Relaxed structures from a DFT study of these cases:
- tetrakis(dimethylamido)hafnium adsorbed on a full inhibitor layer of C6H6 (bound by C6H6 → C6H6*; 2.5 per nm²) on bare Ru(0001)
- the reaction Hf(NMe2)4 → Hf(NMe2)3* + NMe2* (Hf(NMe2)4 = tetrakis(dimethylamido)hafnium) at a full inhibitor layer of C6H6 (bound by C6H6 → C6H6*; 2.5 per nm²) on bare Ru(0001)
- the reaction Hf(NMe2)4 → C8H23HfN4* + H* (by C-H scission; Hf(NMe2)4 = tetrakis(dimethylamido)hafnium) at a full inhibitor layer of C6H6 (bound by C6H6 → C6H6*; 2.5 per nm²) on bare Ru(0001)
- tetrakis(dimethylamido)hafnium adsorbed on a full inhibitor layer of C6H6 (bound by C6H6 → C6H6*; 2.5 per nm²), less one molecule per cell, on bare Ru(0001)
- the reaction Hf(NMe2)4 → Hf(NMe2)3* + NMe2* (Hf(NMe2)4 = tetrakis(dimethylamido)hafnium) at a full inhibitor layer of C6H6 (bound by C6H6 → C6H6*; 2.5 per nm²), less one molecule per cell, on bare Ru(0001)
- the reaction Hf(NMe2)4 → C8H23HfN4* + H* (by C-H scission; Hf(NMe2)4 = tetrakis(dimethylamido)hafnium) at a full inhibitor layer of C6H6 (bound by C6H6 → C6H6*; 2.5 per nm²), less one molecule per cell, on bare Ru(0001)

They can include metastable forms and reference structures, such as a clean host or a free molecule. Learned potentials proposed many of the starting structures, and made any amorphous part.

A slab (C24H24Ru100), relaxed in r2SCAN+rVV10 with the first 50 atoms held:
148
Lattice="13.485 0 0 -6.7425 11.6784 0 0 0 22.5" pbc="T T F"
Ru 0 1.557 6
Ru 2.697 1.557 6
Ru 5.394 1.557 6
Ru 8.091 1.557 6
Ru 10.788 1.557 6
Ru -1.349 3.893 6
Ru 1.348 3.893 6
Ru 4.045 3.893 6
Ru 6.742 3.893 6
Ru 9.439 3.893 6
Ru -2.697 6.229 6
Ru 0 6.229 6
Ru 2.697 6.229 6
Ru 5.394 6.229 6
Ru 8.091 6.229 6
Ru -4.046 8.564 6
Ru -1.349 8.564 6
Ru 1.348 8.564 6
Ru 4.045 8.564 6
Ru 6.742 8.564 6
Ru -5.394 10.9 6
Ru -2.697 10.9 6
Ru 0 10.9 6
Ru 2.697 10.9 6
Ru 5.394 10.9 6
Ru 1.348 0.779 8.126
Ru 4.045 0.779 8.126
Ru 6.742 0.779 8.126
Ru 9.439 0.779 8.126
Ru 12.136 0.779 8.126
Ru 0 3.114 8.126
Ru 2.697 3.114 8.126
Ru 5.394 3.114 8.126
Ru 8.091 3.114 8.126
Ru 10.788 3.114 8.126
Ru -1.349 5.45 8.126
Ru 1.348 5.45 8.126
Ru 4.045 5.45 8.126
Ru 6.742 5.45 8.126
Ru 9.439 5.45 8.126
Ru -2.697 7.786 8.126
Ru 0 7.786 8.126
Ru 2.697 7.786 8.126
Ru 5.394 7.786 8.126
Ru 8.091 7.786 8.126
Ru -4.046 10.121 8.126
Ru -1.349 10.121 8.126
Ru 1.348 10.121 8.126
Ru 4.045 10.121 8.126
Ru 6.742 10.121 8.126
Ru 2.7 1.558 10.245
Ru 10.79 1.562 10.226
Ru 6.743 3.892 10.228
Ru 0 6.228 10.247
Ru 5.384 6.237 10.249
Ru -4.043 8.567 10.243
Ru -1.354 8.563 10.246
Ru 1.337 8.57 10.245
Ru 4.046 8.564 10.234
Ru 6.738 8.56 10.24
Ru -2.7 10.896 10.24
Ru 2.696 10.893 10.249
Ru 5.409 10.904 10.244
Ru 0.005 1.563 10.25
Ru 5.395 1.554 10.261
Ru 8.088 1.56 10.259
Ru -1.343 3.894 10.251
Ru 1.349 3.891 10.254
Ru 4.051 3.893 10.263
Ru 9.44 3.898 10.252
Ru -2.696 6.225 10.263
Ru 2.699 6.214 10.255
Ru 8.088 6.229 10.256
Ru -5.389 10.901 10.261
Ru 0.006 10.895 10.272
Ru 1.322 0.805 12.294
Ru 4.011 0.781 12.285
Ru 6.773 0.77 12.305
Ru 9.471 0.79 12.27
Ru 12.164 0.824 12.282
Ru 0.006 3.113 12.306
Ru 2.673 3.102 12.297
Ru 5.384 3.088 12.334
Ru 10.842 3.095 12.288
Ru -1.336 5.414 12.296
Ru 1.329 5.414 12.296
Ru 4.004 5.431 12.294
Ru 9.473 5.423 12.3
Ru 6.737 5.473 12.342
Ru 2.676 7.736 12.344
Ru -0.011 7.763 12.279
Ru 8.083 7.796 12.284
Ru 4.093 10.183 12.335
Ru 6.745 10.159 12.279
Ru 8.152 3.103 12.371
Ru -2.716 7.724 12.394
Ru 5.367 7.808 12.35
Ru -1.301 10.14 12.401
Ru 1.411 10.127 12.357
Ru -4.094 10.153 12.395
C 6.791 2.395 14.417
C 8.19 4.424 14.404
C 5.722 4.626 14.438
C 4.741 8.11 14.435
C 4.784 9.567 14.446
C 2.277 9.781 14.429
C 8.089 3 14.512
C 5.592 3.189 14.473
C 7.007 5.26 14.467
C 3.396 7.529 14.465
C -3.471 8.081 14.461
C -2.042 8.075 14.472
C 2.223 8.329 14.476
C -1.305 9.333 14.477
C -4.193 9.351 14.462
C 3.611 10.372 14.476
C -3.47 10.585 14.473
C -2.012 10.575 14.474
H 6.719 1.338 14.685
H 9.146 4.873 14.683
H 5.717 10.041 14.746
H 4.861 5.204 14.759
H 3.28 6.512 14.828
H 1.307 7.856 14.817
H 3.704 11.398 14.82
H 8.924 2.424 14.895
H 4.693 2.757 14.897
H 7.102 6.247 14.907
H -3.985 7.218 14.873
H -1.538 7.198 14.866
H -5.201 9.35 14.866
H -0.312 9.317 14.908
H -1.517 11.442 14.9
H -3.966 11.463 14.872
H 5.492 7.609 15.045
H 1.5 10.326 14.967
H 0.239 4.565 15.174
H 2.29 3.222 15.324
C 1.01 4.847 15.885
C 2.174 4.088 15.972
C 0.844 5.956 16.707
H -0.068 6.54 16.651
C 3.168 4.44 16.88
H 4.07 3.845 16.959
C 1.845 6.32 17.602
C 3.007 5.562 17.688
H 1.72 7.192 18.232
H 3.785 5.84 18.389

A slab (C32H48HfN4Ru100), relaxed in r2SCAN+rVV10 with the first 50 atoms held:
185
Lattice="13.485 0 0 -6.7425 11.6784 0 0 0 30" pbc="T T F"
Ru 0 1.557 6
Ru 2.697 1.557 6
Ru 5.394 1.557 6
Ru 8.091 1.557 6
Ru 10.788 1.557 6
Ru -1.349 3.893 6
Ru 1.348 3.893 6
Ru 4.045 3.893 6
Ru 6.742 3.893 6
Ru 9.439 3.893 6
Ru -2.697 6.229 6
Ru 0 6.229 6
Ru 2.697 6.229 6
Ru 5.394 6.229 6
Ru 8.091 6.229 6
Ru -4.046 8.564 6
Ru -1.349 8.564 6
Ru 1.348 8.564 6
Ru 4.045 8.564 6
Ru 6.742 8.564 6
Ru -5.394 10.9 6
Ru -2.697 10.9 6
Ru 0 10.9 6
Ru 2.697 10.9 6
Ru 5.394 10.9 6
Ru 1.348 0.779 8.126
Ru 4.045 0.779 8.126
Ru 6.742 0.779 8.126
Ru 9.439 0.779 8.126
Ru 12.136 0.779 8.126
Ru 0 3.114 8.126
Ru 2.697 3.114 8.126
Ru 5.394 3.114 8.126
Ru 8.091 3.114 8.126
Ru 10.788 3.114 8.126
Ru -1.349 5.45 8.126
Ru 1.348 5.45 8.126
Ru 4.045 5.45 8.126
Ru 6.742 5.45 8.126
Ru 9.439 5.45 8.126
Ru -2.697 7.786 8.126
Ru 0 7.786 8.126
Ru 2.697 7.786 8.126
Ru 5.394 7.786 8.126
Ru 8.091 7.786 8.126
Ru -4.046 10.121 8.126
Ru -1.349 10.121 8.126
Ru 1.348 10.121 8.126
Ru 4.045 10.121 8.126
Ru 6.742 10.121 8.126
Ru 5.385 1.545 10.244
Ru 10.785 1.543 10.223
Ru -0.01 1.58 10.242
Ru 2.71 1.56 10.239
Ru -1.33 3.902 10.249
Ru 9.428 3.907 10.243
Ru -2.697 6.228 10.249
Ru 5.389 6.236 10.241
Ru -4.042 8.557 10.244
Ru -1.354 8.555 10.239
Ru 1.351 8.561 10.239
Ru 4.038 8.564 10.242
Ru 6.738 8.562 10.23
Ru -5.398 10.905 10.247
Ru -2.7 10.903 10.247
Ru 2.698 10.904 10.229
Ru 5.401 10.905 10.232
Ru 8.092 1.576 10.257
Ru 1.341 3.897 10.258
Ru 4.055 3.882 10.262
Ru 6.739 3.895 10.266
Ru 0.003 6.223 10.253
Ru 2.699 6.218 10.266
Ru 8.086 6.226 10.251
Ru 0.015 10.903 10.258
Ru 10.779 3.129 12.248
Ru 1.351 0.777 12.257
Ru 6.781 0.776 12.273
Ru 9.423 0.791 12.271
Ru 12.193 0.848 12.325
Ru 2.701 3.118 12.291
Ru 1.336 5.397 12.304
Ru 4.017 5.422 12.279
Ru -1.335 5.467 12.3
Ru 9.461 5.467 12.284
Ru -2.702 7.793 12.35
Ru -0.007 7.752 12.279
Ru 5.38 7.834 12.347
Ru 8.071 7.786 12.282
Ru -4.097 10.124 12.349
Ru -1.281 10.123 12.34
Ru 1.41 10.117 12.338
Ru 6.745 10.141 12.257
Ru 4.093 10.196 12.338
Ru 4.024 0.737 12.385
Ru -0.039 3.116 12.387
Ru 5.391 3.068 12.403
Ru 8.127 3.147 12.395
Ru 6.71 5.476 12.397
Ru 2.666 7.728 12.386
N -0.759 1.955 14.073
H 10.794 2.857 14.339
H 1.206 1.239 14.42
C 4.765 8.275 14.424
C -2.623 8.522 14.426
C -1.417 9.341 14.444
C 2.105 9.767 14.427
C 4.693 9.761 14.351
C 3.404 10.478 14.375
C -2.725 11.513 14.444
C 6.295 2.569 14.494
C 7.728 2.818 14.513
C 5.369 3.649 14.52
C 8.211 4.161 14.475
C 5.875 5.013 14.485
C 7.276 5.275 14.507
C 3.451 7.601 14.481
C 2.2 8.3 14.496
C -3.874 9.257 14.458
C -3.926 10.675 14.489
C -1.465 10.766 14.453
H 5.577 10.332 14.647
H 3.415 11.524 14.673
H 9.224 4.359 14.818
H 3.425 6.575 14.835
H -4.765 8.71 14.76
H -0.502 8.861 14.781
H -0.57 11.284 14.791
H 5.956 1.607 14.855
H 8.367 2.036 14.911
C 11.62 2.399 14.918
H 4.377 3.487 14.93
H 5.217 5.787 14.855
H -1.014 6.204 14.907
H 7.631 6.221 14.905
H 1.346 7.759 14.891
H -4.84 11.119 14.858
C 0.264 1.418 14.962
H -2.597 7.595 14.991
H 5.568 7.85 15.029
H 1.319 10.225 15.034
H 3.983 0.734 15.063
H 1.058 4.933 15.188
H -0.065 0.481 15.44
H 11.185 1.544 15.459
H -1.536 3.146 15.648
H 0.502 2.14 15.753
C -0.842 5.676 15.845
C 0.337 4.96 16.004
H 6.906 9.476 15.996
Hf 3.85 9.427 16.628
H 1.733 11.605 16.603
H -2.722 6.233 16.732
H 9.406 1.409 16.869
C -1.797 5.681 16.857
H 7.45 8.095 16.961
C 6.919 9.06 17.006
H 2.049 6.381 17.144
C 0.567 4.254 17.181
C 9.196 0.406 17.272
H 1.495 3.707 17.312
H 3.77 6.732 17.395
N 3.664 11.298 17.405
N 5.583 8.903 17.541
H 0.383 8.208 17.613
H 7.528 9.732 17.629
N 2.49 8.382 17.69
H 11.623 1.294 17.847
C 2.756 6.957 17.75
C -1.573 4.963 18.028
H 1.003 9.789 18.135
H 8.699 0.55 18.243
C -0.389 4.251 18.191
C 1.176 8.712 18.188
C 11.361 0.306 18.256
H 5.534 11.4 18.351
H -2.321 4.958 18.813
H 2.689 6.584 18.784
H 6.133 7.388 18.914
C 5.638 8.37 18.891
H -0.211 3.696 19.105
H 1.057 8.406 19.238
H 10.951 0.472 19.263
H 4.636 8.263 19.306
H 6.208 9.038 19.554

A slab (C32H48HfN4Ru100), relaxed in r2SCAN+rVV10 with the first 50 atoms held:
185
Lattice="13.485 0 0 -6.7425 11.6784 0 0 0 30" pbc="T T F"
Ru 0 1.557 6
Ru 2.697 1.557 6
Ru 5.394 1.557 6
Ru 8.091 1.557 6
Ru 10.788 1.557 6
Ru -1.349 3.893 6
Ru 1.348 3.893 6
Ru 4.045 3.893 6
Ru 6.742 3.893 6
Ru 9.439 3.893 6
Ru -2.697 6.229 6
Ru 0 6.229 6
Ru 2.697 6.229 6
Ru 5.394 6.229 6
Ru 8.091 6.229 6
Ru -4.046 8.564 6
Ru -1.349 8.564 6
Ru 1.348 8.564 6
Ru 4.045 8.564 6
Ru 6.742 8.564 6
Ru -5.394 10.9 6
Ru -2.697 10.9 6
Ru 0 10.9 6
Ru 2.697 10.9 6
Ru 5.394 10.9 6
Ru 1.348 0.779 8.126
Ru 4.045 0.779 8.126
Ru 6.742 0.779 8.126
Ru 9.439 0.779 8.126
Ru 12.136 0.779 8.126
Ru 0 3.114 8.126
Ru 2.697 3.114 8.126
Ru 5.394 3.114 8.126
Ru 8.091 3.114 8.126
Ru 10.788 3.114 8.126
Ru -1.349 5.45 8.126
Ru 1.348 5.45 8.126
Ru 4.045 5.45 8.126
Ru 6.742 5.45 8.126
Ru 9.439 5.45 8.126
Ru -2.697 7.786 8.126
Ru 0 7.786 8.126
Ru 2.697 7.786 8.126
Ru 5.394 7.786 8.126
Ru 8.091 7.786 8.126
Ru -4.046 10.121 8.126
Ru -1.349 10.121 8.126
Ru 1.348 10.121 8.126
Ru 4.045 10.121 8.126
Ru 6.742 10.121 8.126
Ru 10.785 1.544 10.224
Ru -0.009 1.57 10.235
Ru 2.702 1.562 10.245
Ru -1.325 3.901 10.25
Ru 1.344 3.896 10.247
Ru 6.738 3.893 10.232
Ru 0 6.229 10.248
Ru 5.385 6.238 10.246
Ru -4.047 8.569 10.241
Ru -1.356 8.563 10.246
Ru 1.34 8.562 10.24
Ru 4.04 8.569 10.244
Ru 6.739 8.56 10.241
Ru -2.694 10.89 10.241
Ru 2.704 10.901 10.237
Ru 5.403 10.906 10.247
Ru 5.397 1.552 10.26
Ru 8.084 1.562 10.26
Ru 4.055 3.89 10.263
Ru 9.426 3.904 10.257
Ru -2.7 6.222 10.261
Ru 2.698 6.213 10.256
Ru 8.088 6.231 10.258
Ru -5.392 10.894 10.258
Ru 0 10.894 10.276
Ru 1.37 0.786 12.262
Ru 4.016 0.782 12.281
Ru 6.771 0.771 12.303
Ru 9.444 0.782 12.271
Ru 12.174 0.85 12.34
Ru 2.689 3.113 12.29
Ru 5.377 3.084 12.35
Ru 10.792 3.124 12.251
Ru -1.325 5.44 12.294
Ru 1.319 5.398 12.295
Ru 4.005 5.425 12.289
Ru 9.463 5.43 12.298
Ru -0.016 7.762 12.277
Ru 5.362 7.82 12.348
Ru 8.078 7.804 12.285
Ru 1.404 10.133 12.334
Ru 6.751 10.133 12.264
Ru -0.002 3.087 12.392
Ru 8.133 3.107 12.369
Ru 6.728 5.481 12.351
Ru -2.723 7.715 12.393
Ru 2.673 7.727 12.358
Ru -1.304 10.13 12.413
Ru -4.087 10.155 12.416
Ru 4.103 10.189 12.368
N -0.691 1.945 14.081
H 1.073 0.786 14.402
C 6.699 2.442 14.434
H 11.009 3.1 14.374
C 8.173 4.427 14.411
C 5.712 4.707 14.449
C 3.359 7.546 14.442
C 4.697 8.18 14.424
C 2.124 8.309 14.409
C 4.673 9.66 14.436
C 2.101 9.791 14.397
C 3.439 10.433 14.43
C 8.022 3.004 14.508
C 5.531 3.274 14.494
C 7.017 5.298 14.476
C -2.094 8.008 14.473
C -3.522 8.071 14.451
C -1.309 9.237 14.473
C -4.194 9.369 14.473
C -1.962 10.509 14.489
C -3.419 10.573 14.486
H 6.593 1.39 14.707
H 9.135 4.847 14.711
H 1.221 7.793 14.717
H 4.872 5.317 14.766
H 3.286 6.517 14.781
H 5.576 10.175 14.761
H 3.49 11.466 14.764
H 8.826 2.4 14.912
C 11.805 2.58 14.941
H 4.613 2.879 14.916
H 7.145 6.285 14.909
H -1.628 7.113 14.873
H -4.068 7.222 14.851
H -0.319 9.177 14.909
H -5.199 9.4 14.885
H -1.434 11.346 14.935
H -3.866 11.466 14.909
C 0.301 1.339 14.963
H 5.462 7.704 15.034
H 1.319 10.27 14.994
H -0.175 0.614 15.644
H 11.313 1.838 15.59
H 0.818 2.103 15.561
H -1.215 3.349 15.572
H 0.248 6.81 16.524
H 1.551 11.619 16.518
H 1.941 6.301 16.607
Hf 3.243 9.036 16.595
H 9.577 1.126 16.799
H 6.651 7.624 16.888
H 6.201 9.337 16.86
C 1.163 6.856 17.139
C 9.066 0.249 17.227
N 1.571 8.219 17.416
C 6.095 8.407 17.429
H -2.1 7.122 17.468
H 8.941 7.469 17.496
N 3.246 10.85 17.523
C -2.764 6.273 17.581
C 9.343 6.467 17.596
N 4.703 8.059 17.617
H -0.388 9.015 17.56
H -1.169 4.84 17.701
C -2.243 4.991 17.71
C 8.489 5.38 17.735
H 7.415 5.528 17.738
C 10.386 3.903 17.852
C 9.01 4.096 17.86
H 4.999 5.986 17.936
H 10.794 2.904 17.957
H 8.343 3.248 17.96
H 11.579 0.44 18.119
H 8.555 0.593 18.139
H 0.952 6.314 18.073
C 0.537 8.919 18.152
C 4.566 6.87 18.432
H 6.603 8.556 18.394
H 0.872 9.919 18.428
C 4.221 11.289 18.504
H 3.515 6.666 18.636
H 4.884 10.471 18.784
H 0.276 8.381 19.075
H 5.083 6.986 19.395
H 3.727 11.653 19.418

A slab (C26H42HfN4Ru100), relaxed in r2SCAN+rVV10 with the first 50 atoms held:
173
Lattice="13.485 0 0 -6.7425 11.6784 0 0 0 27.5" pbc="T T F"
Ru 0 1.557 6
Ru 2.697 1.557 6
Ru 5.394 1.557 6
Ru 8.091 1.557 6
Ru 10.788 1.557 6
Ru -1.349 3.893 6
Ru 1.348 3.893 6
Ru 4.045 3.893 6
Ru 6.742 3.893 6
Ru 9.439 3.893 6
Ru -2.697 6.229 6
Ru 0 6.229 6
Ru 2.697 6.229 6
Ru 5.394 6.229 6
Ru 8.091 6.229 6
Ru -4.046 8.564 6
Ru -1.349 8.564 6
Ru 1.348 8.564 6
Ru 4.045 8.564 6
Ru 6.742 8.564 6
Ru -5.394 10.9 6
Ru -2.697 10.9 6
Ru 0 10.9 6
Ru 2.697 10.9 6
Ru 5.394 10.9 6
Ru 1.348 0.779 8.126
Ru 4.045 0.779 8.126
Ru 6.742 0.779 8.126
Ru 9.439 0.779 8.126
Ru 12.136 0.779 8.126
Ru 0 3.114 8.126
Ru 2.697 3.114 8.126
Ru 5.394 3.114 8.126
Ru 8.091 3.114 8.126
Ru 10.788 3.114 8.126
Ru -1.349 5.45 8.126
Ru 1.348 5.45 8.126
Ru 4.045 5.45 8.126
Ru 6.742 5.45 8.126
Ru 9.439 5.45 8.126
Ru -2.697 7.786 8.126
Ru 0 7.786 8.126
Ru 2.697 7.786 8.126
Ru 5.394 7.786 8.126
Ru 8.091 7.786 8.126
Ru -4.046 10.121 8.126
Ru -1.349 10.121 8.126
Ru 1.348 10.121 8.126
Ru 4.045 10.121 8.126
Ru 6.742 10.121 8.126
Ru 2.696 1.55 10.242
Ru 0.005 1.565 10.248
Ru 5.39 1.559 10.246
Ru 10.778 1.563 10.234
Ru -1.349 3.9 10.237
Ru 4.04 3.887 10.248
Ru 9.428 3.874 10.248
Ru 0.001 6.228 10.246
Ru 2.706 6.234 10.237
Ru 8.086 6.232 10.247
Ru -4.047 8.569 10.237
Ru -1.356 8.56 10.242
Ru 1.35 8.557 10.243
Ru 4.045 8.566 10.232
Ru 6.754 8.569 10.242
Ru -2.688 10.891 10.239
Ru 2.682 10.912 10.238
Ru 5.402 10.899 10.237
Ru 8.09 1.56 10.263
Ru 1.348 3.891 10.255
Ru 6.751 3.875 10.256
Ru -2.691 6.229 10.273
Ru 5.386 6.218 10.261
Ru -5.399 10.896 10.27
Ru -0.002 10.902 10.266
Ru 1.329 0.782 12.277
Ru 4.075 0.775 12.277
Ru 6.766 0.791 12.319
Ru 9.402 0.824 12.338
Ru 12.125 0.794 12.272
Ru 5.393 3.08 12.28
Ru 10.777 3.059 12.279
Ru -1.343 5.427 12.271
Ru 4.061 5.425 12.269
Ru 6.739 5.434 12.272
Ru 9.438 5.431 12.271
Ru 5.415 7.741 12.342
Ru 0.015 7.795 12.278
Ru 2.732 7.814 12.339
Ru 8.106 7.78 12.273
Ru 6.688 10.123 12.347
Ru 1.355 10.156 12.284
Ru 4.007 10.19 12.304
Ru -0.039 3.124 12.396
Ru 2.707 3.072 12.393
Ru 1.376 5.475 12.375
Ru -2.694 7.724 12.389
Ru -4.087 10.145 12.4
Ru -1.305 10.137 12.376
Ru 8.074 3.13 12.471
H 9.207 5.44 14.268
C -0.075 4.149 14.448
H 6.922 5.44 14.42
C 3.402 8.15 14.407
C -1.247 9.182 14.416
C 3.398 9.602 14.386
C 5.91 9.761 14.419
C 4.59 10.376 14.424
C 1.873 2.593 14.481
C 0.436 2.812 14.498
C 2.764 3.701 14.491
C 2.234 5.049 14.455
C 0.831 5.285 14.481
C 4.729 7.534 14.46
C -2.059 7.974 14.456
C -3.482 8.092 14.457
C 5.924 8.305 14.472
C -4.118 9.401 14.473
C -1.863 10.472 14.46
C -3.315 10.579 14.464
N 8.083 3.654 14.57
H 10.176 3.959 14.633
H 2.495 10.115 14.702
H 5.997 3.944 14.754
H -1.087 4.32 14.799
H 2.882 5.828 14.825
H 4.806 6.508 14.811
H 6.835 7.819 14.815
H -0.226 9.096 14.768
H 4.513 11.403 14.768
H 2.233 1.645 14.866
H -0.173 2.025 14.921
H 5.186 2.059 14.859
H 3.753 3.578 14.903
C 9.244 4.472 14.856
H 0.467 6.221 14.894
H -1.618 7.081 14.889
H -4.057 7.274 14.875
H -5.101 9.459 14.918
H -1.296 11.3 14.868
H -3.742 11.483 14.885
C 6.935 4.45 14.961
H 2.619 7.7 15.018
H 6.672 10.29 14.991
H 11.296 2.106 15.146
Hf 8.32 1.451 15.376
C 5.221 1.942 15.949
H 9.268 4.806 15.906
H 6.972 4.712 16.032
H 4.464 1.185 16.215
C 11.161 2.333 16.212
H 0.001 10.575 16.23
H 1.271 9.327 16.261
N 6.53 1.529 16.39
H 4.899 2.88 16.429
H -1.909 3.337 16.399
N 1.948 11.336 16.433
N 9.774 2.263 16.569
C 0.959 10.307 16.666
H 11.79 1.633 16.79
H 3.483 9.998 17.017
H 10.657 0.03 17.107
C 3.099 11.004 17.247
H 0.801 10.146 17.745
C 6.44 1.197 17.805
C 9.573 2.659 17.942
H 5.672 0.429 17.978
H 10.02 3.649 18.132
H 7.388 0.823 18.186
H 8.512 2.728 18.185
H 2.833 10.996 18.318
H 6.15 2.078 18.398
H 10.04 1.957 18.653

A slab (C26H42HfN4Ru100), relaxed in r2SCAN+rVV10 with the first 50 atoms held:
173
Lattice="13.485 0 0 -6.7425 11.6784 0 0 0 27.5" pbc="T T F"
Ru 0 1.557 6
Ru 2.697 1.557 6
Ru 5.394 1.557 6
Ru 8.091 1.557 6
Ru 10.788 1.557 6
Ru -1.349 3.893 6
Ru 1.348 3.893 6
Ru 4.045 3.893 6
Ru 6.742 3.893 6
Ru 9.439 3.893 6
Ru -2.697 6.229 6
Ru 0 6.229 6
Ru 2.697 6.229 6
Ru 5.394 6.229 6
Ru 8.091 6.229 6
Ru -4.046 8.564 6
Ru -1.349 8.564 6
Ru 1.348 8.564 6
Ru 4.045 8.564 6
Ru 6.742 8.564 6
Ru -5.394 10.9 6
Ru -2.697 10.9 6
Ru 0 10.9 6
Ru 2.697 10.9 6
Ru 5.394 10.9 6
Ru 1.348 0.779 8.126
Ru 4.045 0.779 8.126
Ru 6.742 0.779 8.126
Ru 9.439 0.779 8.126
Ru 12.136 0.779 8.126
Ru 0 3.114 8.126
Ru 2.697 3.114 8.126
Ru 5.394 3.114 8.126
Ru 8.091 3.114 8.126
Ru 10.788 3.114 8.126
Ru -1.349 5.45 8.126
Ru 1.348 5.45 8.126
Ru 4.045 5.45 8.126
Ru 6.742 5.45 8.126
Ru 9.439 5.45 8.126
Ru -2.697 7.786 8.126
Ru 0 7.786 8.126
Ru 2.697 7.786 8.126
Ru 5.394 7.786 8.126
Ru 8.091 7.786 8.126
Ru -4.046 10.121 8.126
Ru -1.349 10.121 8.126
Ru 1.348 10.121 8.126
Ru 4.045 10.121 8.126
Ru 6.742 10.121 8.126
Ru 2.696 1.549 10.235
Ru 0.006 1.563 10.233
Ru 10.776 1.564 10.226
Ru -1.348 3.897 10.233
Ru 9.427 3.876 10.246
Ru 0.005 6.226 10.238
Ru 2.699 6.221 10.244
Ru 8.085 6.233 10.245
Ru -4.051 8.567 10.23
Ru -1.356 8.559 10.242
Ru 1.345 8.561 10.25
Ru 4.048 8.565 10.226
Ru -2.687 10.889 10.24
Ru 5.398 10.892 10.248
Ru 5.397 1.562 10.25
Ru 8.088 1.567 10.266
Ru 1.349 3.894 10.263
Ru 4.043 3.894 10.255
Ru 6.75 3.874 10.258
Ru -2.692 6.228 10.267
Ru 5.384 6.225 10.27
Ru 6.744 8.565 10.254
Ru -5.395 10.9 10.274
Ru 0.003 10.906 10.271
Ru 2.69 10.902 10.254
Ru 1.327 0.784 12.272
Ru 4.077 0.775 12.272
Ru 6.771 0.806 12.321
Ru 9.421 0.83 12.311
Ru 12.121 0.807 12.26
Ru 5.4 3.085 12.29
Ru 10.781 3.079 12.273
Ru -1.345 5.429 12.261
Ru 4.068 5.426 12.279
Ru 6.749 5.442 12.28
Ru 9.449 5.428 12.257
Ru -0.002 7.783 12.279
Ru 2.687 7.794 12.316
Ru 8.108 7.772 12.278
Ru 1.352 10.155 12.301
Ru 4.042 10.185 12.321
Ru 6.733 10.155 12.311
Ru -0.046 3.101 12.398
Ru 2.722 3.084 12.392
Ru 1.348 5.45 12.415
Ru -2.707 7.72 12.391
Ru 5.413 7.767 12.371
Ru -4.09 10.14 12.393
Ru -1.292 10.122 12.379
Ru 8.089 3.139 12.532
H 9.597 5.326 14.371
H 6.973 5.598 14.366
C 4.308 7.378 14.445
C 2.987 7.995 14.433
C -3.528 8.065 14.442
C -1.274 9.139 14.449
C 2.928 9.431 14.372
C 5.395 9.59 14.388
C 4.11 10.225 14.448
C 1.932 2.496 14.462
C 0.481 2.584 14.476
C 2.71 3.685 14.502
C -0.167 3.858 14.485
C 2.046 4.974 14.505
C 0.63 5.075 14.504
C -2.1 7.939 14.464
C 5.502 8.158 14.505
C -4.155 9.379 14.461
C -1.881 10.43 14.465
C -3.334 10.546 14.454
N 8.103 3.804 14.644
H 1.989 9.925 14.644
H 6.264 10.2 14.657
H 2.374 1.582 14.836
H -0.053 1.719 14.844
H 5.132 2.068 14.815
H 4.392 6.344 14.771
H -4.114 7.249 14.85
H -0.261 9.055 14.838
H 3.999 11.247 14.765
H 11.265 1.916 14.888
H 3.705 3.649 14.925
H -1.176 3.919 14.873
H 6.027 4.153 14.857
H 2.6 5.78 14.948
H 0.18 5.967 14.929
H -1.678 7.038 14.898
H 2.167 7.505 14.945
H 6.405 7.732 14.928
H -5.145 9.45 14.901
H -1.289 11.246 14.859
H -3.766 11.451 14.864
H 10.185 3.791 15.003
C 9.334 4.477 15.046
C 6.98 4.665 14.995
Hf 8.12 1.925 15.684
C 5.083 1.692 15.847
H 11.935 0.613 15.874
H 4.267 0.96 15.879
C 11.22 1.451 15.88
H 7.063 5.019 16.032
H 9.246 4.891 16.059
N 9.881 0.981 16.156
N 6.337 1.082 16.235
H 4.778 2.51 16.52
H 11.602 2.164 16.628
H 3.851 10.897 17.069
H -1.259 11.098 17.216
C 9.896 0.046 17.267
C 6.136 0.279 17.427
H 2.17 11.278 17.421
N 8.184 2.927 17.509
H 10.279 2.96 17.744
H 6.103 3.234 17.697
H 0.336 11.577 17.818
H 10.203 0.525 18.208
H 5.663 0.864 18.229
C 9.375 3.304 18.24
C 7.034 3.443 18.221
H 9.456 4.398 18.36
H 7.097 4.536 18.362
H 6.957 3.007 19.23
H 9.369 2.884 19.259
